Relaxed structures from a DFT study of the reaction Cl* + H* → HCl(g) (recombinative desorption) at the two atoms of one dimer (Si-Cl and Si-H) on otherwise H-covered Si(001)-2×1, strained by +3.0% in its plane

They can include metastable forms and reference structures, such as a clean host or a free molecule. Learned potentials proposed many of the starting structures, and made any amorphous part.

A slab (ClH47Si112), relaxed in r2SCAN+rVV10 with the first 64 atoms held:
160
Lattice="15.836 0 0 0 15.836 0 0 0 25" pbc="T T F"
H 1.98 0.826 6
H 5.939 0.826 6
H 9.898 0.826 6
H 13.857 0.826 6
H 1.98 3.134 6
H 5.939 3.134 6
H 9.898 3.134 6
H 13.857 3.134 6
H 1.98 4.785 6
H 5.939 4.785 6
H 9.898 4.785 6
H 13.857 4.785 6
H 1.98 7.093 6
H 5.939 7.093 6
H 9.898 7.093 6
H 13.857 7.093 6
H 1.98 8.743 6
H 5.939 8.743 6
H 9.898 8.743 6
H 13.857 8.743 6
H 1.98 11.052 6
H 5.939 11.052 6
H 9.898 11.052 6
H 13.857 11.052 6
H 1.98 12.703 6
H 5.939 12.703 6
H 9.898 12.703 6
H 13.857 12.703 6
H 1.98 15.011 6
H 5.939 15.011 6
H 9.898 15.011 6
H 13.857 15.011 6
Si 1.98 1.98 6.942
Si 5.939 1.98 6.942
Si 9.898 1.98 6.942
Si 13.857 1.98 6.942
Si 1.98 5.939 6.942
Si 5.939 5.939 6.942
Si 9.898 5.939 6.942
Si 13.857 5.939 6.942
Si 1.98 9.898 6.942
Si 5.939 9.898 6.942
Si 9.898 9.898 6.942
Si 13.857 9.898 6.942
Si 1.98 13.857 6.942
Si 5.939 13.857 6.942
Si 9.898 13.857 6.942
Si 13.857 13.857 6.942
Si 0 1.98 8.273
Si 3.959 1.98 8.273
Si 7.918 1.98 8.273
Si 11.877 1.98 8.273
Si 0 5.939 8.273
Si 3.959 5.939 8.273
Si 7.918 5.939 8.273
Si 11.877 5.939 8.273
Si 0 9.898 8.273
Si 3.959 9.898 8.273
Si 7.918 9.898 8.273
Si 11.877 9.898 8.273
Si 0 13.857 8.273
Si 3.959 13.857 8.273
Si 7.918 13.857 8.273
Si 11.877 13.857 8.273
Si 3.992 0 9.601
Si 7.885 0 9.601
Si 11.91 0 9.601
Si 15.803 0 9.601
Si 3.991 3.959 9.6
Si 7.884 3.959 9.601
Si 11.91 3.959 9.601
Si 15.803 3.959 9.601
Si 3.991 7.918 9.6
Si 7.885 7.918 9.6
Si 11.912 7.918 9.599
Si 15.804 7.918 9.601
Si 3.991 11.877 9.6
Si 7.884 11.877 9.601
Si 11.91 11.877 9.601
Si 15.803 11.877 9.6
Si 1.979 0 10.835
Si 9.897 0 10.836
Si 1.979 3.959 10.835
Si 9.897 3.96 10.835
Si 1.98 7.918 10.836
Si 9.9 7.918 10.831
Si 1.979 11.877 10.835
Si 9.897 11.876 10.835
Si 5.939 0 11.022
Si 13.856 0 11.022
Si 5.937 3.958 11.02
Si 13.857 3.959 11.022
Si 5.937 7.918 11.02
Si 13.858 7.918 11.022
Si 5.937 11.878 11.02
Si 13.857 11.877 11.022
Si 1.98 1.98 12.113
Si 9.897 1.98 12.114
Si 1.98 5.938 12.114
Si 9.902 5.942 12.112
Si 1.98 9.898 12.114
Si 9.902 9.894 12.113
Si 1.979 13.856 12.113
Si 9.897 13.856 12.114
Si 5.938 1.98 12.401
Si 13.857 1.98 12.401
Si 5.933 5.937 12.396
Si 13.86 5.938 12.4
Si 5.933 9.899 12.396
Si 13.86 9.898 12.4
Si 5.938 13.856 12.401
Si 13.857 13.856 12.401
Si 0.13 1.98 13.596
Si 3.829 1.98 13.596
Si 8.047 1.981 13.597
Si 11.747 1.98 13.597
Si 0.132 5.938 13.597
Si 3.828 5.939 13.598
Si 8.042 5.93 13.586
Si 11.752 5.938 13.597
Si 0.132 9.897 13.596
Si 3.828 9.898 13.598
Si 8.042 9.906 13.587
Si 11.752 9.898 13.597
Si 0.13 13.856 13.596
Si 3.829 13.856 13.596
Si 8.047 13.855 13.597
Si 11.747 13.856 13.596
Si 8.687 7.918 14.74
Si 0.769 0 14.771
Si 3.191 0 14.771
Si 8.686 0 14.771
Si 11.108 0 14.771
Si 0.769 3.959 14.772
Si 3.191 3.959 14.773
Si 8.687 3.961 14.774
Si 11.109 3.96 14.773
Si 0.771 7.918 14.772
Si 3.193 7.918 14.775
Si 11.114 7.918 14.768
Si 0.769 11.877 14.772
Si 3.191 11.877 14.772
Si 8.688 11.876 14.774
Si 11.109 11.876 14.773
H 0.276 0 16.181
H 3.683 0.001 16.181
H 8.194 0 16.182
H 11.599 0 16.182
H 0.276 3.959 16.181
H 3.685 3.958 16.182
H 8.19 3.967 16.182
H 11.601 3.961 16.183
H 0.276 7.918 16.181
H 3.685 7.918 16.184
H 11.565 7.918 16.192
H 0.275 11.876 16.181
H 3.684 11.878 16.182
H 8.19 11.869 16.181
H 11.602 11.876 16.183
Cl 7.973 7.917 16.701

A slab (H46Si112), relaxed in r2SCAN+rVV10 with the first 64 atoms held:
158
Lattice="15.836 0 0 0 15.836 0 0 0 25" pbc="T T F"
H 1.98 0.826 6
H 5.939 0.826 6
H 9.898 0.826 6
H 13.857 0.826 6
H 1.98 3.134 6
H 5.939 3.134 6
H 9.898 3.134 6
H 13.857 3.134 6
H 1.98 4.785 6
H 5.939 4.785 6
H 9.898 4.785 6
H 13.857 4.785 6
H 1.98 7.093 6
H 5.939 7.093 6
H 9.898 7.093 6
H 13.857 7.093 6
H 1.98 8.743 6
H 5.939 8.743 6
H 9.898 8.743 6
H 13.857 8.743 6
H 1.98 11.052 6
H 5.939 11.052 6
H 9.898 11.052 6
H 13.857 11.052 6
H 1.98 12.703 6
H 5.939 12.703 6
H 9.898 12.703 6
H 13.857 12.703 6
H 1.98 15.011 6
H 5.939 15.011 6
H 9.898 15.011 6
H 13.857 15.011 6
Si 1.98 1.98 6.942
Si 5.939 1.98 6.942
Si 9.898 1.98 6.942
Si 13.857 1.98 6.942
Si 1.98 5.939 6.942
Si 5.939 5.939 6.942
Si 9.898 5.939 6.942
Si 13.857 5.939 6.942
Si 1.98 9.898 6.942
Si 5.939 9.898 6.942
Si 9.898 9.898 6.942
Si 13.857 9.898 6.942
Si 1.98 13.857 6.942
Si 5.939 13.857 6.942
Si 9.898 13.857 6.942
Si 13.857 13.857 6.942
Si 0 1.98 8.273
Si 3.959 1.98 8.273
Si 7.918 1.98 8.273
Si 11.877 1.98 8.273
Si 0 5.939 8.273
Si 3.959 5.939 8.273
Si 7.918 5.939 8.273
Si 11.877 5.939 8.273
Si 0 9.898 8.273
Si 3.959 9.898 8.273
Si 7.918 9.898 8.273
Si 11.877 9.898 8.273
Si 0 13.857 8.273
Si 3.959 13.857 8.273
Si 7.918 13.857 8.273
Si 11.877 13.857 8.273
Si 3.993 0 9.601
Si 7.886 0 9.601
Si 11.911 0 9.6
Si 15.805 0 9.599
Si 3.989 3.958 9.6
Si 7.88 3.955 9.593
Si 11.909 3.957 9.598
Si 15.801 3.96 9.602
Si 3.995 7.918 9.603
Si 7.898 7.918 9.608
Si 11.909 7.918 9.606
Si 15.802 7.918 9.602
Si 3.989 11.878 9.6
Si 7.881 11.881 9.593
Si 11.909 11.879 9.598
Si 15.801 11.876 9.602
Si 1.98 0 10.835
Si 9.899 0 10.834
Si 9.891 3.94 10.821
Si 1.978 3.959 10.835
Si 1.98 7.918 10.836
Si 1.978 11.877 10.835
Si 9.891 11.895 10.821
Si 9.907 7.918 10.862
Si 5.94 0 11.022
Si 13.859 0 11.018
Si 5.937 3.953 11.017
Si 13.854 3.96 11.024
Si 5.947 7.918 11.024
Si 13.856 7.918 11.028
Si 5.937 11.882 11.017
Si 13.854 11.876 11.025
Si 1.98 1.979 12.113
Si 9.9 1.975 12.106
Si 1.979 5.938 12.113
Si 9.915 5.915 12.116
Si 1.979 9.898 12.113
Si 9.915 9.921 12.116
Si 1.98 13.857 12.113
Si 9.9 13.861 12.106
Si 5.94 1.979 12.403
Si 13.859 1.978 12.397
Si 5.929 5.931 12.397
Si 13.857 5.938 12.409
Si 5.93 9.905 12.396
Si 13.857 9.898 12.409
Si 5.94 13.857 12.403
Si 13.859 13.859 12.397
Si 0.13 1.979 13.595
Si 3.83 1.979 13.596
Si 8.055 1.971 13.593
Si 11.75 1.974 13.588
Si 0.132 5.938 13.598
Si 3.826 5.936 13.598
Si 8.034 5.872 13.597
Si 11.751 5.942 13.614
Si 0.132 9.898 13.598
Si 3.826 9.9 13.598
Si 11.751 9.894 13.614
Si 8.034 9.965 13.597
Si 0.13 13.857 13.595
Si 3.83 13.857 13.596
Si 8.055 13.865 13.593
Si 11.751 13.863 13.588
Si 8.938 7.918 14.322
Si 0.769 0 14.771
Si 3.19 0 14.772
Si 8.695 0 14.77
Si 11.115 0 14.765
Si 8.715 3.924 14.79
Si 11.134 3.945 14.777
Si 0.768 3.958 14.772
Si 3.189 3.956 14.773
Si 0.771 7.918 14.773
Si 3.192 7.918 14.772
Si 11.152 7.918 14.795
Si 0.768 11.878 14.772
Si 3.189 11.88 14.773
Si 8.715 11.912 14.79
Si 11.134 11.891 14.776
H 0.276 0 16.181
H 3.683 0 16.182
H 8.198 0 16.179
H 11.612 0 16.174
H 8.208 3.939 16.194
H 11.621 3.931 16.188
H 0.276 3.957 16.183
H 3.683 3.958 16.183
H 0.281 7.918 16.184
H 3.687 7.918 16.181
H 0.276 11.879 16.183
H 3.683 11.879 16.183
H 8.208 11.897 16.194
H 11.621 11.906 16.188

A slab (H46Si112), relaxed in r2SCAN+rVV10 with the first 64 atoms held:
158
Lattice="15.836 0 0 0 15.836 0 0 0 25" pbc="T T F"
H 1.98 0.826 6
H 5.939 0.826 6
H 9.898 0.826 6
H 13.857 0.826 6
H 1.98 3.134 6
H 5.939 3.134 6
H 9.898 3.134 6
H 13.857 3.134 6
H 1.98 4.785 6
H 5.939 4.785 6
H 9.898 4.785 6
H 13.857 4.785 6
H 1.98 7.093 6
H 5.939 7.093 6
H 9.898 7.093 6
H 13.857 7.093 6
H 1.98 8.743 6
H 5.939 8.743 6
H 9.898 8.743 6
H 13.857 8.743 6
H 1.98 11.052 6
H 5.939 11.052 6
H 9.898 11.052 6
H 13.857 11.052 6
H 1.98 12.703 6
H 5.939 12.703 6
H 9.898 12.703 6
H 13.857 12.703 6
H 1.98 15.011 6
H 5.939 15.011 6
H 9.898 15.011 6
H 13.857 15.011 6
Si 1.98 1.98 6.942
Si 5.939 1.98 6.942
Si 9.898 1.98 6.942
Si 13.857 1.98 6.942
Si 1.98 5.939 6.942
Si 5.939 5.939 6.942
Si 9.898 5.939 6.942
Si 13.857 5.939 6.942
Si 1.98 9.898 6.942
Si 5.939 9.898 6.942
Si 9.898 9.898 6.942
Si 13.857 9.898 6.942
Si 1.98 13.857 6.942
Si 5.939 13.857 6.942
Si 9.898 13.857 6.942
Si 13.857 13.857 6.942
Si 0 1.98 8.273
Si 3.959 1.98 8.273
Si 7.918 1.98 8.273
Si 11.877 1.98 8.273
Si 0 5.939 8.273
Si 3.959 5.939 8.273
Si 7.918 5.939 8.273
Si 11.877 5.939 8.273
Si 0 9.898 8.273
Si 3.959 9.898 8.273
Si 7.918 9.898 8.273
Si 11.877 9.898 8.273
Si 0 13.857 8.273
Si 3.959 13.857 8.273
Si 7.918 13.857 8.273
Si 11.877 13.857 8.273
Si 3.99 0 9.599
Si 7.884 0 9.6
Si 11.909 0 9.6
Si 15.802 0 9.601
Si 3.994 3.96 9.602
Si 7.886 3.957 9.598
Si 11.914 3.955 9.593
Si 15.806 3.958 9.6
Si 3.993 7.918 9.602
Si 7.886 7.918 9.606
Si 11.897 7.918 9.608
Si 15.8 7.918 9.603
Si 3.994 11.876 9.602
Si 7.886 11.879 9.598
Si 11.914 11.881 9.593
Si 15.806 11.878 9.6
Si 1.979 0 10.835
Si 9.896 0 10.834
Si 9.904 3.941 10.821
Si 1.981 3.959 10.835
Si 1.979 7.918 10.836
Si 1.981 11.877 10.835
Si 9.904 11.896 10.821
Si 9.888 7.918 10.862
Si 5.936 0 11.018
Si 13.855 0 11.022
Si 5.941 3.96 11.025
Si 13.858 3.954 11.017
Si 5.939 7.918 11.028
Si 13.848 7.918 11.024
Si 5.941 11.876 11.025
Si 13.858 11.883 11.017
Si 1.979 1.979 12.113
Si 9.895 1.975 12.106
Si 1.98 5.938 12.113
Si 9.88 5.915 12.116
Si 1.98 9.898 12.113
Si 9.88 9.921 12.116
Si 1.979 13.857 12.113
Si 9.895 13.861 12.106
Si 5.936 1.977 12.397
Si 13.855 1.979 12.402
Si 5.938 5.938 12.409
Si 13.865 5.931 12.396
Si 5.938 9.898 12.409
Si 13.866 9.905 12.396
Si 5.936 13.859 12.397
Si 13.855 13.857 12.402
Si 0.129 1.979 13.596
Si 3.829 1.979 13.595
Si 8.044 1.973 13.588
Si 11.74 1.971 13.593
Si 0.133 5.936 13.598
Si 3.827 5.938 13.598
Si 8.045 5.942 13.614
Si 11.761 5.871 13.596
Si 0.133 9.9 13.598
Si 3.827 9.898 13.598
Si 8.045 9.894 13.614
Si 11.761 9.965 13.596
Si 0.129 13.857 13.596
Si 3.829 13.857 13.595
Si 8.045 13.863 13.588
Si 11.74 13.865 13.593
Si 10.857 7.918 14.322
Si 0.768 0 14.772
Si 3.19 0 14.771
Si 8.681 0 14.765
Si 11.101 0 14.769
Si 8.661 3.945 14.776
Si 11.08 3.924 14.79
Si 0.769 3.956 14.773
Si 3.191 3.958 14.772
Si 0.766 7.918 14.772
Si 3.188 7.918 14.773
Si 8.643 7.918 14.796
Si 0.769 11.88 14.773
Si 3.191 11.878 14.772
Si 8.661 11.891 14.777
Si 11.08 11.912 14.79
H 0.275 0 16.182
H 3.682 0 16.181
H 8.183 0 16.174
H 11.597 0 16.178
H 8.174 3.93 16.188
H 11.587 3.939 16.193
H 0.276 3.957 16.183
H 3.682 3.957 16.183
H 0.271 7.918 16.181
H 3.678 7.918 16.184
H 0.275 11.878 16.183
H 3.682 11.879 16.183
H 8.175 11.905 16.188
H 11.588 11.897 16.193
